Relaxed structures from a DFT study of randomly placed Pd atoms on Si sites in Pd2Si (P-62m); 12.2 per 100 lattice sites, or 37% of the Si sites

They can include metastable forms, forms that only their symmetry keeps from distorting, and reference structures, such as a clean host or a free molecule. Many lattices were held, and may come from another functional. Learned potentials proposed many of the starting structures, and made any amorphous part.

A periodic cell (149 Pd and 40 Si atoms), relaxed in PBEsol with the lattice free:
189
Lattice="-0.2279 -11.7152 6.9013 -9.7606 5.4583 6.5778 -10.1851 -5.8994 -10.1021" pbc="T T T"
Pd -10.92 -5.522 -7.892
Si -10.205 -9.979 -7.021
Pd -8.894 -4.025 -7.022
Pd -13.11 -4.163 -6.561
Pd -9.569 -7.537 -6.544
Si -6.731 -3.819 -6.033
Pd -12.224 -6.703 -5.918
Si -10.245 -5.461 -5.5
Pd -15.117 -2.386 -5.296
Pd -8.565 -9.678 -5.226
Pd -11.543 -9.216 -5.215
Pd -7.865 -5.784 -5.221
Pd -10.844 -3.169 -5.173
Pd -10.803 -11.839 -5.022
Pd -14.661 -6.355 -4.888
Si -13.871 -4.121 -4.326
Pd -10.052 -7.341 -3.76
Pd -7.383 -7.811 -3.675
Pd -5.469 -5.871 -3.686
Pd -11.889 -5.109 -3.674
Pd -6.917 -3.631 -3.638
Pd -16.155 -4.448 -3.544
Pd -12.796 -2.172 -3.495
Si -10.313 -13.614 -3.354
Si -16.918 -2.229 -3.448
Pd -12.727 -13.027 -3.296
Pd -8.666 -11.569 -3.305
Si -10.284 -9.819 -3.302
Pd -12.816 -7.557 -3.313
Pd -9.304 -4.695 -3.18
Si -9.744 -2.323 -3.188
Pd -19.224 -1.654 -3.189
Pd -12.743 -10.151 -2.853
Pd -16.086 -7.093 -2.404
Pd -14.102 -5.358 -2.185
Pd -18.096 -3.734 -1.757
Pd -13.375 -0.162 -1.811
Pd -8.531 -13.625 -1.619
Pd -10.937 -11.781 -1.63
Pd -8.323 -9.47 -1.642
Si -6.335 -8.042 -1.621
Pd -7.364 -5.859 -1.579
Pd -14.967 -2.598 -1.614
Pd -10.752 -0.675 -1.648
Pd -11.273 -14.647 -1.49
Si -7.016 -11.65 -1.505
Pd -15.336 -9.783 -1.542
Si -9.639 -6.529 -1.55
Pd -5.321 -3.89 -1.525
Pd -11.129 -3.408 -1.51
Pd -17.343 -0.838 -1.472
Si -13.631 -11.769 -1.382
Pd -10.955 -8.541 -1.398
Pd -4.555 -6.379 -1.203
Pd -8.164 -2.783 -1.225
Pd -11.844 -5.904 -0.99
Pd -3.592 -1.92 -0.858
Pd -6.325 -0.266 -0.94
Pd -13.585 -7.877 -0.811
Pd -18.423 -6.344 -0.522
Pd -16.07 -4.874 -0.402
Si -13.389 -4.009 -0.43
Pd -2.44 -4.426 -0.062
Pd -1.799 -0.109 -0.089
Si -10.317 -13.307 0.147
Pd -6.206 -13.263 0.146
Pd -8.858 -11.468 0.123
Pd -12.556 -10.22 0.142
Pd -15.133 -0.369 0.133
Si -16.956 -10.044 0.196
Pd -15.986 -7.832 0.221
Si -16.86 -2.453 0.223
Pd -8.692 -0.356 0.188
Pd -9.4 -4.942 0.277
Si -6.921 -4.468 0.271
Pd -12.442 -1.787 0.285
Pd -6.354 -10.319 0.378
Pd -8.674 -7.772 0.408
Si -10.08 -2.36 0.366
Pd -12.74 -13.065 0.453
Pd -15.136 -11.604 0.526
Si -10.258 -9.585 0.64
Pd -5.799 -2.338 0.585
Pd -6.029 -7.473 0.675
Pd -11.234 -7.269 1.115
Pd -3.308 -6.867 1.119
Pd -14.096 -5.903 1.241
Pd -14.81 -3.036 1.254
Si -3.609 -2.849 1.285
Si -16.79 -6.092 1.493
Pd -11.824 -4.255 1.476
Si -6.501 -0.247 1.471
Pd -14.342 2.11 1.462
Pd -17.661 -12.365 1.64
Pd -4.193 -9.368 1.64
Pd -18.33 -8.277 1.613
Pd -4.969 -4.783 1.578
Pd -8.149 -2.859 1.641
Si -13.262 -0.054 1.623
Pd -8.483 -13.698 1.681
Pd -4.28 -12.087 1.842
Pd -13.832 -8.538 1.832
Pd -1.351 -2.351 1.768
Pd -3.927 -0.483 1.818
Pd -10.807 0.277 1.777
Pd -8.165 1.879 1.898
Si -6.775 -11.964 2.148
Pd -7.583 -5.767 2.233
Pd -10.798 -12.127 2.343
Pd -8.474 -10.094 2.338
Pd -16.191 -9.928 2.375
Pd -13.445 -11.206 2.544
Pd -2.132 -4.882 2.624
Pd -11.474 -9.451 2.694
Si -7.027 -8.21 2.699
Si -10.075 -5.545 2.684
Pd -10.552 -2.165 2.749
Si -10.478 2.253 2.96
Pd -8.335 -0.482 3.06
Pd -9.356 -7.728 3.234
Pd -5.043 -6.999 3.191
Si -13.507 -4.681 3.207
Pd -13.204 -2.199 3.163
Pd -12.667 3.197 3.187
Pd -15.935 -7.505 3.256
Pd -15.86 -4.703 3.321
Pd -6.034 -1.824 3.32
Pd -5.717 1.224 3.276
Pd -18.986 -10.477 3.422
Pd -12.195 -6.706 3.483
Pd -15.642 -12.211 3.55
Pd -5.961 -10.188 3.621
Pd -3.666 -2.854 3.577
Si -3.436 -9.612 3.824
Pd -2.482 -7.391 3.844
Pd -12.728 0.621 3.785
Pd -5.674 -13.208 3.869
Pd -8.378 -12.275 4.028
Pd -8.683 -3.979 3.974
Si -10.078 -10.487 4.211
Pd -6.022 -4.523 4.17
Pd -11.492 -4.169 4.352
Pd -13.774 -9.126 4.506
Pd -10.148 0.571 4.689
Pd -7.173 -7.047 4.828
Pd -3.499 -5.225 4.847
Si -9.358 -1.763 4.829
Si -6.819 -0.144 4.94
Pd -7.94 2.28 4.861
Pd -16.294 -10.096 5.125
Pd -14.308 -6.38 5.12
Pd -10.746 3.219 5.083
Pd -8.137 -9.73 5.263
Pd -11.032 -8.486 5.281
Pd -9.779 -6.051 5.255
Pd -11.659 -1.53 5.338
Pd -4.152 -11.072 5.433
Pd -14.081 -3.704 5.374
Pd -1.499 -9.411 5.518
Pd -4.582 -8.331 5.546
Pd -7.274 -2.391 5.706
Pd -4.751 -3.111 6.029
Pd -7.53 -4.948 6.467
Pd -9.785 -3.422 6.471
Si -13.388 -8.053 6.605
Pd -12.147 -5.739 6.602
Pd -12.45 -10.279 6.741
Si -12.131 -3.356 6.734
Pd -5.023 -5.871 6.806
Pd -8.353 -0.07 6.754
Si -9.85 1.789 6.773
Si -10.024 -9.916 6.956
Pd -8.737 -7.819 7.021
Si -6.441 -7.68 6.993
Pd -5.937 -9.903 7.397
Pd -3.307 -9.742 7.703
Pd -11.332 -7.984 7.981
Pd -9.727 -5.652 7.964
Pd -10.407 -1.244 7.968
Pd -7.916 -2.982 8.47
Pd -4.821 -7.895 8.88
Pd -7.117 -6.14 8.859
Pd -11.28 -3.826 8.878
Pd -9.329 -7.492 9.937
Si -6.948 -8.237 10.013
Si -9.83 -2.269 9.998
Pd -11.746 -6.111 10.254
Pd -9.102 -4.606 10.391
Si -9.967 -6.132 11.963

A periodic cell (149 Pd and 40 Si atoms), relaxed in PBEsol with the lattice free:
189
Lattice="-10.3673 6.1303 -6.3253 -6.7003 -11.9381 -3.1963 -6.7779 0.1174 12.5565" pbc="T T T"
Pd -15.247 -2.175 -7.98
Pd -14.475 -5.614 -7.919
Si -16.894 -5.989 -7.787
Pd -13.507 -8.009 -6.872
Pd -12.892 1.446 -6.741
Si -13.802 -3.791 -6.441
Pd -12.986 -1.38 -6.368
Pd -18.706 -5.709 -6.295
Pd -16.218 -4.318 -6.204
Pd -10.314 -1.777 -5.497
Si -10.429 -5.855 -4.945
Pd -11.978 -3.78 -4.867
Pd -8.661 2.606 -4.916
Pd -11.672 -7.993 -4.761
Pd -11.06 0.759 -4.828
Pd -14.096 -5.77 -4.674
Si -13.429 0.422 -4.719
Pd -14.752 -2.516 -4.596
Pd -11.213 3.665 -4.576
Si -17.153 -5.851 -4.51
Pd -9.08 -7.372 -3.66
Pd -8.788 -0.096 -3.563
Pd -12.513 -1.414 -3.468
Si -6.777 -8.151 -3.426
Pd -9.467 -4.275 -3.383
Si -13.535 -3.907 -3.064
Si -10.137 -1.974 -3.115
Pd -15.206 0.132 -3.111
Si -10.098 -9.937 -2.968
Pd -11.837 -5.762 -2.951
Pd -16.092 -4.351 -3.03
Pd -5.866 -1.476 -2.959
Pd -6.398 1.357 -3.021
Si -13.38 -7.616 -2.945
Pd -15.943 -7.206 -2.947
Pd -18.982 -5.87 -2.922
Pd -6.818 -4.152 -2.898
Pd -17.02 -1.775 -2.902
Pd -12.737 1.684 -2.841
Pd -9.334 4.676 -2.821
Pd -10.045 2.087 -2.675
Pd -10.962 -8.103 -1.757
Si -3.956 -5.968 -1.757
Pd -4.452 -3.51 -1.785
Pd -7.303 -6.563 -1.656
Si -9.699 -6.02 -1.727
Pd -8.12 -9.274 -1.623
Pd -11.585 -3.285 -1.573
Pd -14.544 -2.281 -1.596
Pd -8.22 -2.148 -1.643
Pd -14.203 -5.601 -1.463
Pd -18.406 -3.64 -1.526
Pd -11.005 -0.315 -1.475
Si -13.387 -0.16 -1.52
Pd -14.995 2.76 -1.506
Pd -3.992 0.184 -1.377
Pd -11.867 3.988 -1.442
Si -17.014 -5.757 -1.258
Pd -7.788 3.03 -1.337
Si -6.366 0.022 -1.106
Pd -8.589 0.513 -0.921
Pd -13.381 -8.091 -0.634
Si -17.021 -1.775 -0.528
Pd -6.623 -4.296 -0.382
Pd -15.507 0.232 -0.375
Pd -9.269 -4.295 -0.238
Pd -15.936 -7.541 -0.109
Pd -11.686 -5.809 -0.13
Si -20.345 -3.799 -0.06
Pd -5.619 -1.877 -0.086
Pd -10.301 2.276 -0.123
Pd -15.906 -3.992 0.004
Pd -12.835 1.665 -0.012
Pd -10.218 -9.941 0.106
Si -13.399 -3.945 0.14
Pd -9.264 -7.325 0.223
Pd -18.907 -5.737 0.178
Si -13.702 4.081 0.218
Pd -4.995 -6.197 0.302
Pd -3.072 -2.181 0.271
Pd -5.847 1.963 0.256
Pd -12.711 -1.539 0.384
Pd -1.777 0.096 0.432
Pd -6.772 -8.001 0.63
Pd -9.717 -1.628 0.589
Pd -7.207 -0.239 1.167
Pd -14.022 -6.237 1.337
Pd -17.893 -0.125 1.294
Pd -18.262 -3.061 1.367
Pd -15.136 2.345 1.382
Pd -11.679 -8.117 1.466
Pd -11.321 -3.597 1.524
Pd -15.506 -1.747 1.473
Pd -4.289 0.11 1.483
Si -13.94 0.18 1.475
Pd -21.214 -5.349 1.559
Pd -4.727 -3.828 1.619
Pd -7.608 -2.858 1.563
Pd -8.414 2.059 1.637
Pd -11.528 3.898 1.64
Pd -16.782 -5.791 1.664
Si -9.963 -5.601 1.661
Pd -10.986 0.325 1.742
Pd -8.093 -9.818 1.899
Pd -7.53 -5.669 1.851
Pd -13.831 -3.709 2.418
Si -10.354 -9.893 2.568
Pd -13.98 4.442 2.609
Pd -12.799 -10.245 2.767
Pd -15.73 -7.738 2.937
Pd -3.228 -1.966 2.856
Pd -12.879 1.872 2.883
Pd -17.318 2.172 2.933
Pd -9.358 -7.591 3.033
Pd -18.95 -5.334 3.043
Si -10.632 -1.793 2.999
Pd -5.817 -1.562 3.028
Si -10.364 2.249 2.955
Pd -11.904 -5.923 3.074
Si -13.425 -7.832 3.161
Pd -16.294 -3.757 3.215
Si -17.198 -1.581 3.205
Pd -19.664 -1.231 3.211
Pd -12.965 -1.183 3.184
Pd -6.136 1.293 3.164
Si -6.432 -4.031 3.259
Si -20.547 -3.608 3.27
Pd -8.735 -0.387 3.331
Pd -15.452 0.318 3.294
Pd -9.314 -3.887 3.351
Pd -18.118 -7.789 4.147
Si -16.829 -5.815 4.194
Pd -14.364 -5.647 4.386
Pd -11.936 -3.59 4.41
Si -10.068 -5.803 4.524
Pd -8.49 2.161 4.476
Pd -14.869 2.7 4.512
Pd -10.945 -11.205 4.563
Pd -11.501 3.621 4.611
Pd -14.662 -9.403 4.724
Pd -11.639 -8.397 4.652
Pd -7.554 -5.609 4.733
Pd -18.541 -3.183 4.736
Si -6.756 -0.303 4.754
Si -13.538 0.652 4.775
Pd -11.034 0.752 4.777
Pd -7.501 -2.646 4.931
Pd -15.298 -1.886 4.876
Pd -4.149 -0.248 4.864
Pd -17.706 -0.078 4.863
Pd -10.133 -1.834 5.365
Pd -17.227 2.455 5.624
Si -13.856 -3.638 5.762
Pd -9.236 -7.591 5.861
Pd -18.759 -5.724 5.862
Pd -12.781 -1.349 5.888
Pd -16.154 -7.21 6.031
Pd -11.915 -5.857 6.005
Pd -16.332 -4.189 6.012
Pd -16.348 4.893 6.032
Pd -13.741 4.38 6.116
Pd -9.451 -4.305 6.303
Pd -8.575 0.174 6.299
Pd -15.336 0.444 6.269
Pd -12.794 -10.317 6.471
Pd -5.781 -1.475 6.701
Pd -12.79 1.894 6.706
Si -10.179 2.092 6.68
Pd -13.627 -7.771 6.79
Si -6.959 -4.029 6.798
Pd -14.299 -5.257 7.402
Pd -11.817 -3.402 7.535
Si -10.112 -6.225 7.562
Pd -11.05 -0.185 7.598
Pd -8.344 -2.169 7.683
Pd -15.294 -9.708 7.804
Pd -11.127 -8.501 7.786
Pd -14.571 -2.373 7.751
Si -13.533 -0.121 7.788
Si -6.783 0.311 7.869
Pd -12.099 -6.09 8.871
Si -10.371 -2.051 8.966
Pd -9.535 -4.527 9.082
Pd -8.835 0.16 9.14
Pd -10.619 2.221 9.06
Pd -12.805 -10.275 9.387
Pd -6.168 -1.34 9.526
Pd -8.628 -2.136 10.569
Si -7.358 0.085 10.988

A periodic cell (149 Pd and 40 Si atoms), relaxed in PBEsol with the lattice free:
189
Lattice="-10.5822 6.0107 2.9916 0.1923 12.2794 -8.8662 -10.6527 -6.2464 -8.7991" pbc="T T T"
Si -10.584 5.982 -16.069
Pd -9.535 7.693 -14.61
Pd -9.77 4.426 -14.522
Pd -12.404 6.112 -14.524
Pd -16.519 7.678 -14.38
Si -17.378 10.094 -14.36
Pd -13.26 10.317 -14.265
Si -14.086 7.979 -13.969
Pd -12.136 3.588 -13.345
Pd -18.773 8.538 -13.19
Pd -14.912 5.656 -13.129
Pd -8.679 10.131 -13.132
Pd -8.091 5.962 -13.018
Si -10.509 6.157 -12.988
Pd -11.749 8.322 -13.006
Pd -18.436 11.856 -12.945
Pd -6.743 8.263 -12.78
Pd -15.489 9.735 -12.793
Si -14.051 12.064 -12.594
Pd -13.111 1.359 -12.162
Si -10.691 1.899 -11.904
Si -14.056 3.759 -11.839
Si -10.548 -1.913 -11.675
Pd -9.881 4.21 -11.693
Pd -7.118 3.718 -11.574
Pd -12.423 5.699 -11.585
Pd -5.718 6.051 -11.645
Pd -9.347 7.926 -11.588
Si -10.583 10.046 -11.603
Pd -16.764 7.376 -11.515
Pd -14.118 7.78 -11.524
Pd -5.712 10.396 -11.51
Si -3.281 10.383 -11.497
Pd -13.016 10.289 -11.435
Pd -16.179 12.184 -11.429
Pd -17.657 9.911 -11.253
Pd -4.357 8.187 -10.625
Si -13.946 0.028 -10.365
Pd -11.382 0.132 -10.374
Pd -15.017 2.274 -10.278
Pd -8.077 5.88 -10.278
Pd -12.087 3.139 -10.249
Pd -15.035 5.413 -10.226
Si -17.53 5.458 -10.243
Si -10.464 6.136 -10.23
Pd -8.671 10.301 -10.21
Pd -8.752 2.048 -10.142
Pd -19.251 8.088 -10.122
Pd -11.747 8.185 -10.147
Pd -11.158 11.902 -10.11
Pd -6.925 8.343 -9.981
Pd -15.353 9.756 -10.008
Pd -14.007 12.297 -9.901
Si -7.191 3.922 -9.208
Pd -3.322 10.153 -9.13
Pd -13.2 -1.823 -8.954
Pd -6.18 1.762 -9.031
Pd -5.678 6.201 -8.977
Pd -9.252 -0.47 -8.855
Pd -15.788 -0.18 -8.881
Pd -9.886 4.227 -8.878
Pd -1.745 12.58 -8.864
Pd -12.362 5.767 -8.794
Pd -16.874 7.176 -8.764
Si -10.611 9.92 -8.797
Si -10.707 -2.365 -8.672
Pd -19.406 5.82 -8.657
Pd -14.186 7.738 -8.697
Pd -9.332 7.771 -8.706
Pd -12.973 10.214 -8.658
Pd -6.071 10.623 -8.699
Pd -8.779 12.595 -8.671
Pd -12.333 13.996 -8.727
Pd -9.874 -4.683 -8.632
Pd -16.834 3.914 -8.576
Pd -13.174 1.217 -8.464
Si -10.067 14.575 -8.372
Pd -14.056 3.775 -8.33
Si -17.547 1.574 -8.22
Pd -10.528 1.65 -8.125
Pd -4.631 8.391 -7.769
Si -6.528 12.701 -7.687
Pd -1.107 10.142 -7.583
Pd -5.357 3.888 -7.481
Pd -7.867 5.531 -7.496
Pd -3.593 5.942 -7.426
Si -10.465 6.02 -7.369
Pd -8.712 10.182 -7.414
Si -14.046 12.008 -7.374
Pd -7.785 14.975 -7.353
Pd -11.632 16.285 -7.44
Pd -18.083 -0.666 -7.342
Pd -7.182 0.026 -7.284
Pd -8.115 2.655 -7.262
Pd -19.268 3.331 -7.304
Pd -11.695 8.188 -7.318
Pd -15.351 9.899 -7.264
Pd -11.028 11.886 -7.325
Pd -4.043 13.016 -7.283
Pd -15.494 -2.593 -7.161
Pd -12.214 -3.762 -7.142
Pd -8.69 -2.464 -7.137
Pd -11.624 -0.695 -7.129
Si -14.193 -0.478 -7.13
Pd -15.496 1.904 -7.077
Pd -15.189 5.8 -7.122
Pd -7.079 8.171 -7.141
Pd -11.789 3.625 -7.035
Si -17.685 5.763 -6.929
Pd -3.493 10.437 -6.5
Pd -2.359 7.89 -6.241
Pd -10.245 14.26 -6.053
Pd -6.156 10.505 -6.014
Pd -12.803 13.573 -6.014
Pd -9.356 -0.003 -5.903
Pd -12.421 5.938 -5.858
Pd -5.729 6.218 -5.916
Si -10.533 9.884 -5.941
Pd -12.896 10.339 -5.942
Pd -8.308 12.434 -5.942
Pd -9.365 16.887 -5.942
Pd -6.269 -2.061 -5.825
Si -10.898 1.78 -5.789
Pd -5.89 1.817 -5.792
Pd -9.364 7.55 -5.789
Pd -14.109 7.988 -5.845
Si -10.783 -2.35 -5.676
Pd -17.821 1.592 -5.697
Pd -16.797 4.007 -5.69
Pd -9.571 4.598 -5.676
Pd -13.227 1.188 -5.6
Pd -14.107 3.79 -5.598
Si -7.034 4.09 -5.609
Pd -15.924 -0.338 -5.493
Si -3.445 6.149 -5.029
Pd -4.561 8.585 -4.823
Pd -4.55 3.911 -4.741
Si -6.903 8.126 -4.731
Pd -0.448 6.1 -4.609
Pd -4.35 -0.587 -4.525
Pd -8.915 2.274 -4.523
Pd -8.527 9.912 -4.549
Pd -10.961 11.838 -4.546
Pd -11.696 8.323 -4.438
Pd -7.11 -0.014 -4.346
Pd -15.087 5.955 -4.308
Si -10.677 6.108 -4.258
Si -6.678 12.01 -4.326
Pd -11.494 -0.466 -4.219
Pd -11.744 3.619 -4.24
Pd -15.417 1.999 -4.07
Pd -7.698 5.994 -4.081
Si -14.199 8.253 -3.522
Si -17.807 1.759 -3.258
Si -3.141 2.492 -3.252
Pd -6.889 3.531 -3.332
Pd -10.418 14.194 -3.267
Pd -5.209 1.543 -3.174
Si -14.052 3.959 -3.247
Pd -2.315 4.724 -3.162
Pd -5.058 6.26 -3.167
Pd -6.119 10.006 -3.058
Si -10.377 10.056 -2.986
Pd -12.775 10.282 -2.992
Pd -8.609 12.179 -2.995
Pd -9.325 0.244 -2.872
Pd -2.219 0.29 -2.927
Pd -12.738 6.29 -2.938
Pd -9.444 7.671 -2.909
Pd -12.833 1.552 -2.797
Pd -9.584 4.584 -2.755
Si -10.567 2.24 -2.627
Pd -4.591 3.868 -1.816
Pd -6.948 7.659 -1.782
Pd -7.046 0.217 -1.643
Pd -1.091 2.546 -1.631
Pd -12.159 3.963 -1.469
Pd -8.597 2.463 -1.369
Pd -14.861 2.649 -1.38
Si -10.824 6.134 -1.424
Pd -11.535 8.497 -1.364
Pd -8.603 9.829 -1.403
Pd -7.266 5.016 -1.246
Pd -4.409 0.136 -1.131
Pd -6.042 2.234 -0.299
Si -3.584 2.246 -0.178
Pd -9.573 4.591 0.026
Pd -9.238 7.395 -0.03
Si -10.7 6.181 1.434

A periodic cell (126 Pd and 63 Si atoms), relaxed in PBEsol with the lattice free:
189
Lattice="-0.0064 -11.1377 6.9912 -9.6258 5.5621 6.9893 -9.6308 -5.572 -10.4829" pbc="T T T"
Si -9.631 -5.571 -8.737
Si -9.632 -9.284 -6.99
Pd -8.786 -7.041 -6.99
Pd -11.323 -5.573 -6.987
Pd -8.783 -4.103 -6.989
Si -12.839 -3.717 -6.988
Pd -10.309 -11.142 -5.24
Pd -7.695 -8.943 -5.241
Pd -10.9 -7.772 -5.241
Pd -13.516 -5.576 -5.241
Si -9.629 -5.573 -5.242
Pd -7.096 -5.574 -5.241
Pd -10.9 -3.377 -5.241
Pd -14.11 -2.203 -5.242
Si -9.633 -12.997 -3.49
Pd -8.117 -11.139 -3.493
Pd -11.996 -9.673 -3.492
Si -9.633 -9.284 -3.492
Si -12.84 -7.43 -3.49
Si -6.421 -7.426 -3.49
Pd -8.786 -7.042 -3.493
Pd -11.323 -5.574 -3.496
Pd -4.904 -5.57 -3.494
Pd -15.202 -4.107 -3.494
Pd -8.784 -4.104 -3.494
Si -12.839 -3.718 -3.494
Si -6.42 -3.714 -3.494
Si -16.046 -1.863 -3.49
Si -9.627 -1.86 -3.491
Si -3.208 -1.857 -3.49
Pd -11.992 -1.475 -3.495
Pd -10.908 -14.515 -1.745
Pd -7.698 -13.337 -1.745
Si -12.843 -11.143 -1.746
Pd -10.309 -11.145 -1.745
Si -6.424 -11.139 -1.746
Pd -14.115 -8.947 -1.746
Pd -7.694 -8.944 -1.745
Pd -10.903 -7.77 -1.745
Si -16.049 -5.577 -1.747
Pd -13.515 -5.578 -1.746
Si -9.631 -5.573 -1.747
Pd -7.097 -5.574 -1.746
Pd -17.32 -3.382 -1.746
Pd -10.903 -3.378 -1.747
Pd -4.481 -3.375 -1.747
Pd -14.108 -2.205 -1.747
Pd -7.691 -2.2 -1.747
Pd -16.722 -0.01 -1.746
Si -12.836 -0.006 -1.748
Pd -10.303 -0.008 -1.746
Si -6.426 -14.851 0.002
Si -9.633 -12.997 0.007
Pd -11.999 -12.612 0.003
Pd -5.58 -12.609 0.002
Pd -14.536 -11.144 0.002
Pd -8.117 -11.141 0.002
Pd -11.996 -9.674 0.001
Pd -5.577 -9.671 0.003
Si -16.051 -9.288 0.003
Si -9.633 -9.284 0.001
Si -12.84 -7.43 0.005
Si -6.421 -7.427 0.006
Pd -15.205 -7.045 0.002
Pd -8.786 -7.041 0.002
Pd -17.742 -5.578 0.001
Pd -11.324 -5.574 0.001
Pd -4.904 -5.571 -0.001
Pd -15.202 -4.108 0.001
Pd -8.784 -4.104 0
Pd -2.364 -4.101 0.001
Si -12.84 -3.718 0.002
Si -6.421 -3.715 -0.001
Si -16.046 -1.864 0.004
Si -9.627 -1.861 0.004
Si -3.208 -1.857 0.002
Pd -11.993 -1.476 0.001
Pd -5.574 -1.472 -0.002
Pd -14.529 -0.007 -0.001
Pd -8.11 -0.004 0
Pd -1.692 -0.001 -0.003
Pd -7.696 -13.338 1.75
Si -12.843 -11.143 1.749
Pd -10.309 -11.143 1.75
Si -6.423 -11.141 1.749
Pd -14.113 -8.948 1.749
Pd -7.695 -8.945 1.749
Pd -10.903 -7.771 1.749
Pd -4.483 -7.768 1.749
Si -16.049 -5.576 1.748
Si -9.631 -5.573 1.748
Pd -7.097 -5.573 1.749
Si -3.212 -5.57 1.747
Pd -10.901 -3.378 1.748
Pd -4.484 -3.375 1.747
Pd -14.11 -2.204 1.748
Pd -7.689 -2.203 1.747
Pd -1.274 -2.196 1.747
Si -12.837 -0.007 1.747
Pd -10.303 -0.009 1.748
Si -6.417 -0.005 1.746
Pd -3.883 -0.007 1.747
Pd -14.108 2.189 1.747
Pd -16.728 -11.15 1.751
Pd -3.89 -11.143 1.75
Pd -17.322 -7.774 1.75
Pd -13.516 -5.578 1.75
Pd -5.58 -12.61 3.498
Pd -14.535 -11.144 3.497
Pd -8.117 -11.141 3.496
Pd -18.415 -9.678 3.497
Pd -11.996 -9.674 3.497
Pd -5.577 -9.671 3.496
Si -16.052 -9.289 3.497
Si -9.633 -9.285 3.497
Si -3.214 -9.282 3.497
Si -12.84 -7.431 3.501
Si -6.421 -7.428 3.498
Pd -15.206 -7.046 3.497
Pd -8.786 -7.042 3.495
Pd -2.367 -7.039 3.496
Pd -11.324 -5.575 3.496
Pd -4.905 -5.572 3.496
Pd -15.203 -4.108 3.496
Pd -8.784 -4.105 3.496
Pd -2.365 -4.101 3.494
Si -12.84 -3.718 3.496
Si -6.42 -3.716 3.497
Si -9.628 -1.861 3.499
Si -3.208 -1.858 3.499
Pd -11.993 -1.476 3.495
Pd -5.574 -1.473 3.496
Pd -8.111 -0.005 3.494
Pd -11.99 1.462 3.494
Pd -5.571 1.465 3.493
Si -9.626 1.851 3.493
Si -6.424 -11.139 5.243
Pd -3.891 -11.141 5.244
Pd -14.114 -8.949 5.244
Pd -7.695 -8.944 5.244
Pd -1.275 -8.941 5.243
Pd -10.902 -7.772 5.244
Pd -4.484 -7.769 5.244
Pd -13.516 -5.578 5.244
Si -9.63 -5.575 5.243
Pd -7.097 -5.577 5.244
Si -3.211 -5.57 5.242
Pd -10.902 -3.378 5.243
Pd -4.481 -3.375 5.243
Pd -14.109 -2.206 5.243
Pd -7.69 -2.202 5.243
Si -12.836 -0.007 5.242
Pd -10.303 -0.009 5.243
Si -6.418 -0.003 5.241
Pd -7.689 2.192 5.241
Pd -10.894 3.363 5.242
Pd -11.996 -9.675 6.992
Pd -5.577 -9.672 6.992
Si -9.633 -9.286 6.993
Si -3.214 -9.282 6.991
Si -12.841 -7.432 6.994
Si -6.421 -7.428 6.995
Pd -8.787 -7.043 6.993
Pd -2.367 -7.039 6.99
Pd -11.324 -5.575 6.99
Pd -4.904 -5.572 6.99
Pd -8.784 -4.105 6.99
Si -12.84 -3.719 6.991
Si -6.421 -3.716 6.989
Si -9.628 -1.862 6.993
Pd -11.993 -1.476 6.99
Pd -5.574 -1.473 6.989
Pd -8.111 -0.005 6.989
Si -9.627 1.851 6.991
Pd -8.781 4.093 6.991
Pd -7.695 -8.947 8.738
Pd -10.905 -7.771 8.739
Pd -4.483 -7.769 8.738
Si -9.631 -5.573 8.737
Pd -7.097 -5.574 8.738
Pd -10.902 -3.379 8.738
Pd -7.69 -2.203 8.737
Pd -10.303 -0.01 8.737
Si -6.421 -7.429 10.487
Pd -8.786 -7.044 10.484
Pd -11.323 -5.576 10.487
Pd -8.783 -4.105 10.486
Si -9.628 -1.862 10.489
Si -9.629 -5.576 12.232
